Relaxed structures: P63/mmc Zr(10-10) on Pnma PtSi(101)

7 cells of Zr(10-10) on 4 of PtSi(101), with [1-21-1] along [1-2-1]; the film is strained by +3.7% and −2.5% in the plane and −0.5% along its normal. The learned potential PET-MAD placed the film on the substrate, for up to three pairs of terminations. DFT then relaxed up to 6 Å on each side of the interface, with the rest of the substrate held and the rest of the film rigid, and the same atoms of each slab alone.

The interface (Pt48Si48Zr70), relaxed in r2SCAN+rVV10:
166
Lattice="7.2123 8.1648 0 -7.2123 8.1648 0 0 0 38.4" pbc="T T F"
Si -2.705 5.942 7.226
Si 0.901 5.942 7.226
Si 4.507 5.942 7.226
Si 0.901 14.107 7.226
Pt -0.908 4.354 7.321
Pt 2.698 4.354 7.321
Pt -0.908 12.518 7.321
Pt 2.698 12.518 7.321
Pt -6.312 8.368 7.357
Pt -2.706 8.368 7.357
Pt 0.9 8.368 7.357
Pt 4.506 8.368 7.357
Si 0.899 2.577 7.887
Si -2.707 10.742 7.887
Si 0.899 10.742 7.887
Si 4.505 10.742 7.887
Si -4.508 8.649 8.792
Si -0.901 8.649 8.792
Si 2.705 8.649 8.792
Si 6.311 8.649 8.792
Si -4.5 5.231 9.466
Si -0.893 5.231 9.466
Si 2.713 5.231 9.466
Si -0.893 13.395 9.466
Pt -0.909 2.79 9.72
Pt -2.696 6.805 9.749
Pt 0.911 6.804 9.749
Pt 4.517 6.804 9.749
Pt -4.515 10.955 9.72
Pt -0.909 10.955 9.72
Pt 2.697 10.955 9.72
Pt 0.911 14.969 9.749
Pt -4.502 8.56 11.243
Pt -0.896 8.56 11.243
Pt 2.71 8.56 11.243
Pt 6.316 8.56 11.243
Pt -2.71 4.449 11.303
Pt 0.896 4.449 11.303
Pt -2.71 12.614 11.303
Pt 0.896 12.614 11.303
Si 0.904 2.035 11.421
Si -2.702 10.2 11.421
Si 0.904 10.2 11.421
Si 4.511 10.2 11.421
Si -2.705 6.823 12.123
Si 0.901 6.823 12.123
Si 4.508 6.823 12.123
Si 0.901 14.988 12.123
Si -0.901 4.743 12.894
Si 2.705 4.743 12.894
Si -0.901 12.908 12.894
Si 2.705 12.908 12.894
Si -0.895 1.379 13.61
Si 2.711 9.547 13.597
Si -4.511 9.555 13.622
Si -0.909 9.567 13.619
Pt -4.506 7.149 13.706
Pt 2.701 7.139 13.71
Pt -0.915 7.158 13.71
Pt 4.512 11.201 13.747
Pt -0.895 15.304 13.71
Pt 0.899 3.033 13.764
Pt -2.714 11.212 13.777
Pt 0.907 11.208 13.755
Pt -0.89 4.795 15.267
Pt 2.692 4.774 15.291
Pt -6.314 8.832 15.3
Pt 4.512 8.843 15.28
Pt -2.717 8.882 15.306
Pt 0.916 8.868 15.286
Pt -0.914 12.981 15.27
Pt 2.704 12.981 15.267
Si -2.698 6.444 15.504
Si 0.893 6.443 15.508
Si 4.5 6.412 15.53
Si 0.891 14.582 15.564
Si 4.543 11.169 16.142
Si 0.846 2.997 16.191
Si 0.996 11.239 16.188
Si -2.75 11.248 16.255
Si -0.845 9.13 17.124
Si -4.586 9.139 17.229
Si 2.775 9.084 17.241
Si 6.287 9.08 17.36
Si -4.434 5.837 17.646
Si -0.961 5.828 17.606
Si 2.568 5.843 17.571
Pt -0.946 3.36 17.721
Pt 4.479 7.44 17.735
Pt -2.673 7.482 17.727
Pt -0.807 11.596 17.705
Pt 2.849 11.588 17.737
Si -0.845 13.941 17.726
Pt 2.565 3.348 17.795
Pt -6.303 7.447 17.794
Pt 0.865 7.498 17.763
Zr -2.542 9.98 19.175
Zr 1.048 10.088 19.232
Zr 4.218 5.126 19.486
Zr 0.725 4.995 19.571
Zr 4.45 9.989 19.562
Zr -2.641 5.091 19.813
Zr 0.267 1.798 19.89
Zr -4.481 7.749 19.919
Zr 6.294 7.4 19.988
Zr 1.479 13.283 19.992
Zr -0.877 7.571 20.096
Zr 2.627 7.611 20.124
Zr -0.93 12.085 20.643
Zr -4.559 11.108 20.783
Zr -1.004 3.953 22.143
Zr 2.897 11.226 22.068
Zr -2.973 8.83 22.229
Zr 4.89 6.405 22.309
Zr -6.273 7.836 22.326
Zr -0.065 9.85 22.282
Zr 2.04 5.395 22.358
Zr -3.679 5.883 22.823
Zr 5.471 9.385 22.872
Zr -0.578 6.914 23.09
Zr 2.451 8.315 23.14
Zr 0.439 12.942 23.141
Zr -2.618 11.706 23.151
Zr 1.506 2.437 23.289
Zr -2.651 3.564 25.006
Zr 0.44 4.731 25.006
Zr 3.531 5.897 25.006
Zr -4.712 8.23 25.006
Zr -1.621 9.396 25.006
Zr 1.47 10.563 25.006
Zr -0.591 15.228 25.006
Zr -0.075 1.815 25.902
Zr -2.136 6.48 25.902
Zr 0.955 7.647 25.902
Zr 4.046 8.813 25.902
Zr -4.197 11.146 25.902
Zr -1.106 12.312 25.902
Zr 1.985 13.479 25.902
Zr -1.115 4.149 27.797
Zr 1.976 5.315 27.797
Zr 5.066 6.482 27.797
Zr -6.267 7.648 27.797
Zr -3.176 8.814 27.797
Zr -0.085 9.981 27.797
Zr 3.006 11.147 27.797
Zr 1.467 2.398 28.626
Zr -3.684 5.897 28.626
Zr -0.593 7.064 28.626
Zr 2.497 8.23 28.626
Zr 5.588 9.397 28.626
Zr -2.654 11.729 28.626
Zr 0.437 12.896 28.626
Zr -2.665 3.553 30.476
Zr 0.426 4.719 30.476
Zr 3.517 5.886 30.476
Zr -4.726 8.218 30.476
Zr -1.635 9.385 30.476
Zr 1.456 10.551 30.476
Zr -0.605 15.217 30.476
Zr -0.083 1.796 31.258
Zr -2.144 6.461 31.258
Zr 0.947 7.628 31.258
Zr 4.038 8.794 31.258
Zr -4.204 11.127 31.258
Zr -1.114 12.293 31.258
Zr 1.977 13.46 31.258

The strained slab of P63/mmc Zr(10-10) alone (Zr70), relaxed in r2SCAN+rVV10:
70
Lattice="7.2123 8.1648 0 -7.2123 8.1648 0 0 0 25.6" pbc="T T F"
Zr -2.709 3.548 6.944
Zr 0.336 4.683 6.896
Zr 3.686 5.777 6.92
Zr -4.521 8.174 6.908
Zr -1.819 9.397 6.902
Zr 1.651 10.526 6.88
Zr -0.796 15.172 6.899
Zr -0.093 1.731 7.745
Zr -2.101 6.451 7.737
Zr 4.014 8.748 7.735
Zr -4.259 11.121 7.746
Zr -1.061 12.229 7.742
Zr 1.968 13.466 7.736
Zr 0.94 7.636 7.754
Zr -1.109 4.088 9.582
Zr 1.967 5.302 9.553
Zr 5.08 6.428 9.615
Zr -6.262 7.609 9.574
Zr -3.174 8.781 9.625
Zr -0.078 9.929 9.578
Zr 2.996 11.112 9.602
Zr 1.452 2.367 10.484
Zr -3.688 5.861 10.459
Zr -0.586 7.014 10.486
Zr 2.48 8.197 10.485
Zr 5.587 9.348 10.469
Zr -2.664 11.692 10.456
Zr 0.438 12.855 10.489
Zr -2.655 3.527 12.367
Zr 0.436 4.693 12.367
Zr 3.527 5.86 12.367
Zr -4.716 8.193 12.367
Zr -1.625 9.359 12.367
Zr 1.466 10.525 12.367
Zr -0.594 15.191 12.367
Zr -0.079 1.777 13.263
Zr -2.14 6.443 13.263
Zr 0.951 7.609 13.263
Zr 4.042 8.776 13.263
Zr -4.201 11.108 13.263
Zr -1.11 12.275 13.263
Zr 1.981 13.441 13.263
Zr -1.119 4.112 15.158
Zr 1.972 5.278 15.158
Zr 5.063 6.444 15.158
Zr -6.271 7.611 15.158
Zr -3.18 8.777 15.158
Zr -0.089 9.944 15.158
Zr 3.002 11.11 15.158
Zr 1.463 2.361 15.987
Zr -3.688 5.86 15.987
Zr -0.597 7.027 15.987
Zr 2.494 8.193 15.987
Zr 5.585 9.359 15.987
Zr -2.658 11.692 15.987
Zr 0.433 12.859 15.987
Zr -2.669 3.515 17.837
Zr 0.422 4.682 17.837
Zr 3.513 5.848 17.837
Zr -4.73 8.181 17.837
Zr -1.639 9.348 17.837
Zr 1.452 10.514 17.837
Zr -0.608 15.18 17.837
Zr -0.087 1.758 18.619
Zr -2.148 6.424 18.619
Zr 0.943 7.59 18.619
Zr 4.034 8.757 18.619
Zr -4.208 11.089 18.619
Zr -1.117 12.256 18.619
Zr 1.974 13.422 18.619
